Relaxed structures from a DFT study of an O vacancy near the interface of amorphous HfO2 on amorphous InGaZnO4

They can include metastable forms and reference structures, such as a clean host or a free molecule. Learned potentials proposed many of the starting structures, and made any amorphous part.

A reaction's end (Ga20HHf40In20O159Zn20, charge +1), relaxed in HSE06:
260
Lattice="11 0 0 0 11 0 0 0 26.3517" pbc="T T T"
O 7.897 1.014 0.036
O 6.048 8.404 0.061
In 1.75 9.386 0.172
O 4.358 5.767 0.446
O 5.211 0.088 0.467
Ga 0.923 4.352 0.74
O 3.442 8.322 0.679
In 9.509 2.239 0.858
O 0.414 7.89 0.904
Zn 5.216 2.029 1.022
O 10.406 5.52 0.95
Zn 6.936 7.447 1.525
O 7.636 9.783 1.498
O 8.873 7.419 1.7
O 7.162 5.396 1.753
In 4.859 9.576 1.81
In 9.701 9.708 1.809
O 0.771 10.266 1.844
In 1.873 1.062 1.911
Zn 7.278 0.606 2.042
O 0.791 2.877 2.012
O 1.855 5.384 2.027
O 3.655 2.163 2.227
In 3.628 6.628 2.22
Ga 8.978 5.499 2.253
O 6.637 2.417 2.362
Ga 0.652 6.807 2.389
O 9.295 0.862 2.593
O 9.241 3.667 2.688
O 5.385 7.758 2.76
O 3.232 10.466 2.808
Zn 2.93 3.778 2.93
Zn 6.163 4.182 2.965
O 1.956 7.837 3.138
O 5.865 10.858 3.386
O 4.48 4.896 3.48
O 10.387 6.06 3.58
Ga 1.701 9.632 3.55
Zn 4.249 0.941 3.716
In 0.1 3.901 3.793
Zn 8.149 2.46 3.866
O 10.164 9.292 3.853
O 1.222 0.59 4.08
O 7.731 6.067 4.5
In 10.2 0.38 4.579
O 1.966 4.068 4.613
In 9.164 7.641 4.637
In 5.807 7.253 4.741
Ga 6.861 10.418 4.832
O 3.701 6.893 4.913
O 6.764 3.353 5.003
O 7.316 8.688 4.959
O 8.184 0.727 5.205
O 10.236 2.654 5.188
O 3.744 1.708 5.4
O 2.079 9.457 5.416
In 3.638 4.9 5.531
Ga 7.291 4.881 5.867
In 2.022 0.623 6.086
Zn 5.425 2.202 6.074
Ga 3.027 8.056 6.118
O 5.996 0.119 6.311
O 5.679 5.697 6.265
O 9.954 7.524 6.54
O 10.961 10.74 6.476
O 4.781 8.509 6.693
Zn 0.431 8.81 6.822
Ga 10.653 3.054 6.94
Ga 7.741 0.996 7.083
O 0.091 4.765 7.438
O 8.346 4.91 7.38
O 1.861 7.437 7.373
O 3.338 4.533 7.539
Ga 4.891 10.177 7.457
O 1.005 1.912 7.599
Ga 9.783 6.085 7.625
O 6.486 2.276 7.686
Zn 5.556 6.998 7.731
O 3.139 10.709 7.696
O 9.203 2.18 7.76
O 8.459 10.596 8.039
Zn 1.773 5.613 8.082
In 10.389 0.388 8.425
O 7.187 7.307 8.696
O 0.601 9.539 8.836
In 7.801 3.472 8.923
O 5.762 10.438 9.018
Zn 2.031 2.256 9.165
Ga 4.219 4.543 9.248
O 4.508 6.451 9.247
In 7.554 9.22 9.264
Ga 2.386 10.004 9.261
O 10.25 6.667 9.355
Zn 5.497 1.398 9.46
O 3.934 2.694 9.544
O 6.108 4.496 9.985
O 3.64 8.916 10.023
O 2.402 5.397 10.09
Ga 10.893 8.336 10.074
O 2.148 0.471 10.281
O 7.174 1.968 10.281
O 10.08 0.899 10.389
In 6.318 6.617 10.546
Ga 3.154 7.14 10.536
O 9.001 3.967 10.608
O 9.267 9.025 10.592
Ga 9.61 5.692 10.801
O 1.347 2.752 10.942
O 1.392 7.905 11.061
O 6.481 8.793 11.08
Ga 4.907 9.838 11.139
O 5.021 0.667 11.3
In 8.32 0.687 11.38
Zn 0.633 0.604 11.55
In 3.372 1.848 11.579
Ga 1.698 4.409 11.613
O 8.156 6.437 11.615
Zn 6.775 3.367 11.697
O 10.998 5.206 11.899
O 4.536 6.735 11.855
O 3.47 3.922 12.15
In 9.862 3.237 12.468
In 8.572 8.454 12.532
O 0.287 9.95 12.569
O 4.249 9.42 12.823
O 7.926 2.176 12.899
Ga 4.444 5.235 12.881
Ga 1.044 8.323 12.951
O 8.079 10.512 13.016
O 6.162 4.53 13.144
O 10.767 1.555 13.188
O 2.637 1.022 13.33
O 10.377 7.482 13.326
O 2.003 6.709 13.437
O 1.144 3.907 13.591
Zn 5.541 8.293 13.556
Zn 7.738 5.799 13.705
O 7.237 7.641 13.839
O 9.375 4.604 13.975
Zn 10.276 10.716 13.964
Hf 0.216 5.728 14.104
Zn 3.247 10.327 14.162
Hf 1.41 2.117 14.463
Hf 7.415 0.967 14.637
O 4.242 5.527 14.709
O 1.835 8.858 14.752
O 5.644 2.256 15.083
Hf 2.973 7.149 15.266
Hf 5.646 4.237 15.391
O 4.709 8.209 15.367
O 8.959 10.887 15.396
O 0.653 0.299 15.533
O 8.43 2.351 15.732
O 7.324 5.189 15.655
O 6.082 10.83 15.741
O 1.617 5.684 15.788
O 2.857 2.609 15.853
O 0.093 2.765 15.946
O 10.171 6.014 15.883
O 3.339 10.731 16.078
Hf 9.157 4.27 16.173
Hf 4.502 1.264 16.53
Hf 9.992 1.141 16.594
Hf 1.309 9.728 16.737
Hf 5.824 9.05 16.818
O 7.494 8.05 16.968
O 2.377 7.85 17.146
O 10.78 8.266 17.136
O 5.376 4.276 17.332
Hf 0.551 6.403 17.392
Hf 1.733 3.319 17.48
O 10.847 4.327 17.634
O 8.281 4.622 17.95
O 5.066 7.413 17.945
O 10.468 10.597 17.857
O 5.827 1.447 18.053
Hf 6.724 6.118 18.159
Hf 9.033 8.748 18.177
O 9.316 1.967 18.326
O 3.45 2.273 18.271
O 2.272 10.242 18.384
O 2.079 5.142 18.492
O 5.091 9.905 18.581
O 7.948 10.391 18.592
O 1.012 1.947 18.669
Hf 3.519 8.491 19.045
Hf 5.205 3.196 19.133
O 8.091 7.182 19.219
Hf 9.776 3.779 19.279
O 10.552 6.15 19.277
Hf 9.668 0.422 19.675
Hf 2.512 0.82 19.714
O 5.811 5.286 19.698
O 1.652 7.78 19.723
Hf 6.293 0.246 19.763
O 9.96 8.934 20.037
O 6.817 2.472 20.171
Hf 1.357 5.78 20.284
O 4.521 1.227 20.386
O 8.609 4.771 20.548
O 0.498 0.15 20.638
O 0.391 4.05 20.65
O 4.235 7.587 20.705
O 2.906 9.884 20.713
O 9.656 2.225 20.803
O 4.186 3.793 20.782
O 8.102 0.148 20.946
Hf 9.238 6.678 20.912
Hf 0.769 9.104 21.126
O 2.244 2.019 21.397
O 5.97 9.91 21.513
Hf 4.679 5.678 21.562
Hf 7.533 3.507 21.736
O 0.149 6.955 21.717
Hf 0.368 2.363 21.88
O 2.534 5.79 21.901
O 7.882 7.816 21.862
Hf 4.119 2.314 22.305
O 6.518 5.188 22.275
Hf 4.155 9.199 22.296
Hf 7.869 9.748 22.387
O 2.021 8.526 22.735
O 10.16 9.529 22.688
O 3.987 0.213 22.861
O 6.159 2.406 22.88
O 8.959 5.684 22.873
O 5.109 7.392 23.124
O 4.17 4.279 23.189
O 8.676 2.979 23.33
Hf 1.515 6.724 23.358
O 0.542 0.966 23.468
O 0.429 3.576 23.498
Hf 7.213 6.699 23.552
O 8.465 0.19 23.958
O 7.351 8.741 24.149
O 3.27 2.149 24.282
Hf 9.672 4.492 24.394
Hf 10.31 10.613 24.382
O 3.949 9.281 24.529
O 6.103 0.305 24.569
Hf 7.273 2.018 24.609
O 2.952 6.29 24.665
O 10.992 6.288 24.685
Hf 4.111 0.261 24.877
O 5.845 5.799 24.897
H 0.932 9.292 24.929
Hf 1.238 2.139 25.02
Hf 4.042 4.365 25.151
O 8.388 6.153 25.281
Hf 4.538 7.413 25.335
O 5.585 3.054 25.74
O 8.286 3.537 25.73
Hf 7.234 10.036 25.782
O 10.791 3.403 25.904
O 9.416 9.289 25.874
O 10.806 0.899 25.959
O 2.303 3.728 26.02
Hf 9.869 7.233 26.126
O 2.411 0.523 26.157
Zn 6.875 4.818 26.265

A reaction's end (Ga20HHf40In20O159Zn20, charge +1), relaxed in HSE06:
260
Lattice="11 0 0 0 11 0 0 0 26.3517" pbc="T T T"
O 6.032 8.378 0.04
O 7.935 1.023 0.05
O 4.329 5.752 0.425
O 5.259 0.044 0.472
O 3.383 8.299 0.649
Ga 0.848 4.375 0.677
O 10.248 5.4 0.821
In 9.559 2.246 0.872
Zn 5.19 2 1.037
O 0.251 7.867 1.082
Zn 6.86 7.401 1.527
O 7.68 9.769 1.499
O 8.774 7.347 1.727
O 7.088 5.341 1.766
In 4.776 9.552 1.798
In 9.751 9.746 1.826
O 0.695 2.839 1.907
O 0.831 10.199 1.859
In 1.857 1.012 1.955
O 1.774 5.372 1.992
Zn 7.282 0.579 2.056
O 3.625 2.158 2.244
Ga 8.922 5.45 2.216
In 3.59 6.615 2.175
O 6.578 2.365 2.408
Ga 0.647 6.803 2.511
O 9.302 0.844 2.615
O 9.192 3.627 2.684
O 5.331 7.744 2.759
Zn 2.906 3.788 2.897
O 3.249 10.466 2.882
Zn 6.118 4.14 2.994
O 2 7.79 3.19
O 5.861 10.826 3.382
O 4.438 4.903 3.477
Ga 1.714 9.599 3.538
O 10.342 5.999 3.567
Zn 4.279 0.954 3.732
In 0.061 3.846 3.753
Zn 8.115 2.427 3.882
O 10.14 9.262 3.871
O 1.198 0.608 4.089
O 7.683 6.046 4.499
In 10.18 0.356 4.594
O 1.923 4.056 4.568
In 9.104 7.619 4.614
In 5.759 7.219 4.737
Ga 6.83 10.392 4.841
O 6.738 3.339 5.015
O 3.671 6.864 4.979
O 7.265 8.658 4.983
O 8.16 0.704 5.213
O 10.204 2.643 5.188
O 3.727 1.732 5.406
O 2.042 9.445 5.42
In 3.591 4.865 5.532
Ga 7.264 4.869 5.876
In 2.007 0.621 6.079
Zn 5.405 2.2 6.095
Ga 2.996 8.054 6.15
O 5.972 0.114 6.32
O 5.651 5.668 6.282
O 9.929 7.51 6.513
O 10.94 10.742 6.485
O 4.748 8.511 6.718
Zn 0.392 8.81 6.804
Ga 10.634 3.053 6.933
Ga 7.724 0.988 7.085
O 0.073 4.762 7.438
O 8.328 4.906 7.383
O 1.822 7.45 7.405
O 3.296 4.519 7.545
Ga 4.869 10.177 7.471
O 0.987 1.914 7.598
Ga 9.766 6.083 7.613
O 6.472 2.268 7.7
Zn 5.543 6.994 7.722
O 3.118 10.717 7.697
O 9.185 2.179 7.76
Zn 1.746 5.619 8.091
O 8.444 10.598 8.051
In 10.373 0.398 8.433
O 7.17 7.31 8.697
O 0.577 9.555 8.837
In 7.792 3.47 8.926
O 5.744 10.44 9.032
Zn 2.022 2.259 9.158
Ga 4.202 4.545 9.244
O 4.492 6.448 9.242
O 10.23 6.673 9.345
In 7.54 9.22 9.267
Ga 2.364 10.005 9.261
Zn 5.489 1.403 9.464
O 3.923 2.697 9.544
O 6.097 4.497 9.986
O 3.628 8.921 10.016
O 2.388 5.404 10.093
Ga 10.877 8.339 10.061
O 2.14 0.476 10.283
O 7.164 1.974 10.294
O 10.062 0.917 10.399
In 6.307 6.617 10.541
Ga 3.143 7.146 10.53
O 8.993 3.973 10.607
O 9.256 9.034 10.595
Ga 9.6 5.699 10.795
O 1.338 2.756 10.941
O 1.38 7.921 11.045
O 6.473 8.799 11.088
Ga 4.897 9.846 11.128
O 5.015 0.674 11.306
In 8.304 0.687 11.39
Zn 0.623 0.622 11.548
In 3.365 1.854 11.575
Ga 1.694 4.413 11.609
O 8.147 6.442 11.615
Zn 6.762 3.37 11.701
O 4.531 6.742 11.849
O 10.991 5.214 11.891
O 3.469 3.929 12.144
In 9.855 3.24 12.457
In 8.566 8.464 12.532
O 0.291 9.975 12.575
O 4.238 9.425 12.816
O 7.921 2.184 12.911
Ga 4.437 5.245 12.877
Ga 1.046 8.347 12.935
O 8.082 10.521 13.035
O 6.156 4.538 13.146
O 10.769 1.573 13.2
O 2.642 1.044 13.339
O 10.378 7.502 13.309
O 2.008 6.743 13.414
Zn 5.542 8.305 13.54
O 1.153 3.927 13.587
Zn 7.735 5.806 13.692
O 7.235 7.65 13.844
O 9.377 4.61 13.966
Zn 10.285 10.727 13.979
Hf 0.217 5.751 14.077
Zn 3.251 10.348 14.155
Hf 1.41 2.139 14.462
Hf 7.426 0.986 14.651
O 4.239 5.548 14.704
O 1.84 8.888 14.752
O 5.647 2.275 15.102
Hf 2.979 7.186 15.25
Hf 5.642 4.259 15.391
O 4.726 8.232 15.364
O 8.971 10.906 15.414
O 0.661 0.315 15.548
O 7.328 5.202 15.649
O 1.608 5.731 15.743
O 8.441 2.364 15.754
O 6.093 10.853 15.755
O 2.861 2.625 15.863
O 10.157 6.039 15.855
O 0.101 2.774 15.955
O 3.347 10.754 16.076
Hf 9.159 4.287 16.158
Hf 4.505 1.284 16.548
Hf 10.007 1.151 16.615
Hf 5.853 9.067 16.809
Hf 1.348 9.759 16.75
O 7.529 8.078 16.981
O 2.395 7.885 17.138
O 10.791 8.306 17.122
O 5.39 4.304 17.334
Hf 0.534 6.43 17.338
Hf 1.744 3.324 17.487
O 10.851 4.353 17.619
O 8.291 4.645 17.947
O 5.085 7.438 17.937
O 10.5 10.614 17.889
O 5.855 1.472 18.063
Hf 6.745 6.146 18.155
Hf 9.061 8.767 18.205
O 3.47 2.303 18.287
O 9.331 1.981 18.358
O 2.103 5.189 18.416
O 2.344 10.272 18.401
O 5.142 9.927 18.584
O 7.992 10.415 18.625
O 1.026 1.929 18.659
Hf 3.564 8.533 19.036
Hf 5.237 3.218 19.126
O 10.564 6.236 19.231
O 8.093 7.203 19.238
Hf 9.787 3.799 19.261
Hf 9.748 0.466 19.711
O 5.83 5.313 19.693
O 1.686 7.845 19.719
Hf 6.351 0.29 19.76
Hf 2.497 0.825 19.763
O 9.976 8.918 20.092
O 6.852 2.492 20.189
Hf 1.399 5.859 20.19
O 4.529 1.217 20.402
O 0.454 4.112 20.511
O 0.571 0.071 20.593
O 8.66 4.785 20.568
O 4.299 7.632 20.691
O 9.781 2.27 20.846
O 4.242 3.782 20.779
O 2.923 9.866 20.79
Hf 9.262 6.703 20.92
O 8.169 0.202 20.966
Hf 0.771 9.093 21.146
O 2.212 2.074 21.45
Hf 4.705 5.695 21.539
O 6.05 9.948 21.524
O 0.188 6.93 21.709
Hf 7.565 3.539 21.767
O 2.596 5.787 21.773
O 7.933 7.868 21.875
Hf 0.404 2.673 21.971
Hf 4.156 2.314 22.297
O 6.54 5.204 22.274
Hf 4.298 9.216 22.263
Hf 7.975 9.794 22.407
O 10.263 9.616 22.738
O 4.017 0.229 22.87
O 6.205 2.435 22.906
O 8.954 5.757 22.897
O 1.977 8.388 22.867
O 5.139 7.383 23.095
O 4.167 4.28 23.166
O 0.505 4.244 23.287
O 8.75 3.055 23.357
Hf 1.381 6.218 23.361
O 0.47 1.277 23.575
Hf 7.2 6.747 23.55
H 1.855 8.88 23.702
O 8.518 0.247 23.968
O 7.36 8.796 24.136
O 3.313 2.163 24.277
Hf 9.624 4.618 24.494
O 4.033 9.28 24.467
Hf 10.357 10.702 24.453
O 6.136 0.342 24.585
Hf 7.33 2.036 24.633
O 2.921 6.238 24.613
O 10.941 6.366 24.798
Hf 4.161 0.25 24.889
O 5.812 5.791 24.885
Hf 4.071 4.348 25.134
Hf 1.414 2.058 25.212
O 8.321 6.194 25.289
Hf 4.489 7.401 25.33
O 10.845 3.363 25.722
O 5.591 3.041 25.764
O 8.284 3.555 25.783
Hf 7.231 10.037 25.814
O 9.394 9.334 25.864
O 2.315 3.774 26.03
O 10.883 0.856 26.096
O 2.546 0.676 26.234
Hf 9.785 7.29 26.195
Zn 6.82 4.803 26.28
In 1.575 9.251 26.272
